Relaxed structures from a DFT study of Al substituting for Ni at the asymmetric 35.4° grain boundary (1 -4 1)/(-11 -4 5) (Σ27) in CsCl-type NiAl

They can include metastable forms and reference structures, such as a clean host or a free molecule. Learned potentials proposed many of the starting structures, and made any amorphous part.

A form of the boundary (Al143Ni135), relaxed in r2SCAN:
278
Lattice="9.498 0 -0.006 -4.3173 10.99 0.0084 3.4552 3.6007 32.365" pbc="T T T"
Ni -2.159 5.495 0.008
Al 2.59 5.495 0.002
Ni -0.412 9.178 0.015
Al 4.324 9.161 0.031
Ni 3.011 0.829 0.633
Al -0.004 4.457 0.649
Ni 4.744 4.454 0.646
Al 7.752 0.82 0.688
Al 1.733 8.149 0.711
Ni -2.995 8.16 0.72
Ni 2.166 3.432 1.348
Al 6.896 3.431 1.342
Al -0.846 7.123 1.353
Ni 3.909 7.113 1.378
Ni -3.884 10.813 1.364
Al 0.841 10.809 1.394
Ni -0.436 2.434 1.994
Al 4.301 2.417 2.039
Ni 1.337 6.04 1.985
Al 6.07 6.081 2.01
Al -1.715 9.824 2.052
Ni 3.019 9.809 2.064
Al 1.721 1.429 2.724
Ni -1.276 5.017 2.676
Al 3.504 5.042 2.662
Ni 0.417 8.794 2.747
Al 5.186 8.769 2.716
Ni 6.428 1.438 2.783
Al 2.592 7.739 3.332
Ni -2.139 7.773 3.342
Al 8.628 0.474 3.403
Al 0.86 3.997 3.373
Ni 5.619 3.996 3.393
Ni 3.855 0.484 3.55
Al 0.069 6.66 3.917
Ni 4.81 6.678 4.004
Ni 3.017 3.019 4.101
Al 7.773 3.004 4.085
Ni -3.056 10.431 4.08
Al 1.688 10.407 4.102
Ni 2.206 5.578 4.577
Al 6.932 5.674 4.648
Ni 3.888 9.482 4.682
Ni 0.487 2.014 4.843
Al -0.897 9.451 4.792
Al 5.15 2.077 4.95
Ni -0.447 4.601 5.382
Al 4.337 4.636 5.421
Ni 1.279 8.382 5.358
Al 6.084 8.396 5.439
Ni 7.255 0.972 5.487
Al 2.58 1.017 5.635
Ni -1.194 7.329 5.728
Al 3.495 7.394 5.81
Ni 6.604 3.76 6.152
Ni 0.427 10.946 6.244
Al 5.187 10.944 6.211
Al 1.895 3.599 6.293
Al 0.919 6.201 6.463
Ni 5.548 6.343 6.556
Al 8.573 2.542 6.771
Al 2.592 9.957 6.856
Al 7.873 5.753 7.344
Al -0.032 8.738 7.462
Ni 1.146 1.617 7.698
Al 6.021 1.633 7.658
Ni 2.209 7.772 7.705
Ni 7.082 8.071 7.706
Ni 4.748 3.823 7.755
Al 3.367 5.678 7.812
Ni 0.218 4.217 7.923
Al -1.887 10.498 8.041
Al 4.559 8.288 8.3
Al 3.342 2.152 8.766
Al 6.888 4.017 8.88
Ni 5.737 6.156 8.885
Al 0.845 6.323 8.994
Ni 8.254 2.101 9.124
Ni 0.388 10.958 9.07
Al 5.092 10.978 9.145
Al 1.728 8.928 9.637
Ni 6.375 9.025 9.756
Ni 3.085 6.85 9.921
Al 7.764 6.943 9.86
Ni 5.495 2.438 9.992
Al 0.875 2.746 9.988
Al 4.276 4.607 10.032
Ni 8.918 4.775 10.141
Al 2.563 11.453 10.296
Ni -2.211 11.567 10.268
Al -0.872 9.43 10.593
Ni 3.914 9.368 10.699
Al 5.214 7.282 10.984
Ni 6.473 5.144 11.146
Ni 0.413 7.292 11.102
Al 1.733 5.145 11.165
Ni 2.976 2.978 11.291
Al 7.7 3.013 11.31
Al -0.043 11.903 11.437
Ni 4.731 11.96 11.435
Ni 1.313 9.865 11.786
Al 6.047 9.931 11.864
Al 2.612 7.765 12.11
Ni 7.365 7.862 12.105
Ni 3.901 5.611 12.233
Al 8.591 5.663 12.318
Al 5.142 3.475 12.394
Ni 9.884 3.511 12.392
Al 1.683 1.424 12.616
Ni 2.1 12.379 12.614
Ni -1.275 10.356 12.938
Al 3.456 10.352 12.921
Al 0.016 8.279 13.234
Ni 4.775 8.271 13.216
Ni 1.276 6.127 13.405
Al 6.033 6.131 13.378
Al 2.557 3.986 13.547
Ni 7.271 3.985 13.531
Ni 3.837 1.88 13.745
Al 8.59 1.901 13.767
Al 0.866 10.81 14.064
Ni 5.595 10.838 14.078
Ni 2.191 8.733 14.337
Al 6.917 8.749 14.335
Al 3.45 6.591 14.493
Ni 8.178 6.619 14.512
Ni 4.712 4.461 14.657
Al 9.453 4.461 14.674
Al 6.013 2.363 14.905
Ni 10.754 2.37 14.879
Al -1.728 11.29 15.201
Ni 3.034 11.281 15.204
Ni -0.416 9.194 15.468
Al 4.334 9.197 15.453
Al 0.859 7.07 15.625
Ni 5.602 7.072 15.621
Ni 2.115 4.94 15.774
Al 6.873 4.939 15.8
Al 3.426 2.84 16.033
Ni 8.173 2.842 16.043
Ni 0.462 11.749 16.325
Al 5.21 11.751 16.334
Al 1.763 9.652 16.567
Ni 6.521 9.651 16.593
Ni 3.034 7.519 16.746
Al 7.777 7.521 16.743
Al 4.301 5.394 16.914
Ni 9.052 5.396 16.9
Ni 5.602 3.31 17.163
Al 10.364 3.301 17.166
Ni -2.118 12.221 17.489
Al 2.623 12.228 17.462
Al -0.817 10.13 17.694
Ni 3.924 10.13 17.71
Ni 0.457 7.971 17.855
Al 5.186 8 17.874
Al 1.719 5.842 18.032
Ni 6.445 5.858 18.03
Ni 3.041 3.752 18.289
Al 7.769 3.781 18.304
Al 0.045 12.69 18.6
Ni 4.799 12.711 18.622
Ni 1.365 10.606 18.836
Al 6.079 10.605 18.821
Al 2.603 8.46 18.99
Ni 7.36 8.464 18.962
Al 8.62 6.312 19.133
Ni 3.861 6.32 19.151
Al 5.179 4.238 19.446
Ni 9.911 4.235 19.429
Ni 6.536 2.212 19.754
Al 6.952 13.167 19.752
Al 0.045 8.928 20.049
Ni -1.248 11.08 19.975
Al 3.494 11.115 19.973
Ni 4.734 8.979 20.135
Ni 1.271 6.728 20.262
Al 6.024 6.826 20.257
Al 2.589 4.659 20.503
Ni 7.323 4.726 20.581
Ni 3.905 2.631 20.933
Al 8.679 2.687 20.93
Al 0.936 11.578 21.057
Ni 5.66 11.613 21.076
Ni 2.163 9.446 21.222
Al 6.903 9.446 21.202
Ni 8.223 7.298 21.266
Al 3.422 7.308 21.383
Ni 4.722 5.223 21.669
Al 9.508 5.161 21.774
Ni 10.847 3.023 22.099
Al 6.073 3.138 22.072
Ni -0.282 9.816 22.226
Al 4.36 9.984 22.336
Ni 5.551 7.741 22.446
Al 7.761 11.845 22.379
Ni 3.141 12.152 22.376
Al 0.872 7.648 22.507
Ni 2.261 5.566 22.611
Al 6.908 5.663 22.731
Al 3.544 3.612 23.222
Ni 0.382 12.49 23.243
Ni 8.248 3.633 23.297
Al 7.791 8.268 23.373
Ni 2.899 8.435 23.483
Al 1.748 10.574 23.488
Al 5.294 12.439 23.601
Al 4.077 6.303 24.067
Al 10.523 4.093 24.327
Ni 8.418 10.374 24.444
Al 5.269 8.913 24.555
Ni 3.888 10.768 24.613
Ni 1.554 6.52 24.661
Ni 6.427 6.818 24.663
Al 2.615 12.958 24.709
Ni 7.49 12.974 24.67
Al 8.668 5.853 24.905
Al 0.763 8.838 25.023
Al 6.044 4.633 25.511
Al 0.063 12.049 25.596
Ni 3.087 8.247 25.811
Al 7.717 8.389 25.905
Ni 8.209 3.644 26.124
Al 6.741 10.991 26.074
Al 3.449 3.647 26.156
Ni 2.032 10.831 26.215
Al 5.141 7.197 26.557
Ni 9.83 7.262 26.64
Al 6.055 13.573 26.733
Al 2.552 6.195 26.928
Al 4.299 9.954 26.947
Ni 1.38 13.619 26.88
Ni 7.357 6.209 27.009
Ni 9.083 9.989 26.986
Al 3.485 12.514 27.417
Ni 8.149 12.577 27.524
Al 9.533 5.14 27.575
Ni 4.748 5.109 27.686
Al 1.704 8.917 27.719
Ni 6.43 9.013 27.79
Al 6.948 4.184 28.265
Ni 11.692 4.16 28.287
Al 0.863 11.587 28.282
Ni 5.619 11.571 28.267
Ni 3.826 7.912 28.363
Al 8.567 7.931 28.451
Ni 4.781 14.106 28.817
Ni 10.775 6.818 29.025
Al 6.043 6.852 29.035
Ni 3.017 10.595 28.974
Al 7.776 10.594 28.995
Al 0.008 14.116 28.965
Ni 8.219 5.797 29.62
Ni 2.208 13.153 29.584
Al 6.915 13.162 29.643
Al 3.45 5.822 29.651
Al 5.132 9.548 29.705
Ni 9.912 9.573 29.691
Ni 5.617 4.782 30.303
Al 10.351 4.766 30.315
Al 4.335 12.174 30.328
Al 2.566 8.51 30.358
Ni 7.299 8.551 30.382
Ni 9.072 12.157 30.373
Al 7.795 3.781 30.973
Ni 12.52 3.778 31.003
Ni 4.727 7.477 30.989
Al 9.482 7.468 31.014
Al 1.74 11.159 31.025
Ni 6.47 11.159 31.019
Ni 11.631 6.431 31.647
Al 6.903 6.441 31.657
Ni 3.892 10.137 31.721
Al 8.64 10.134 31.718
Al 0.884 13.771 31.679
Ni 5.625 13.761 31.735
Al 4.311 5.429 32.336
Ni 9.048 5.412 32.352
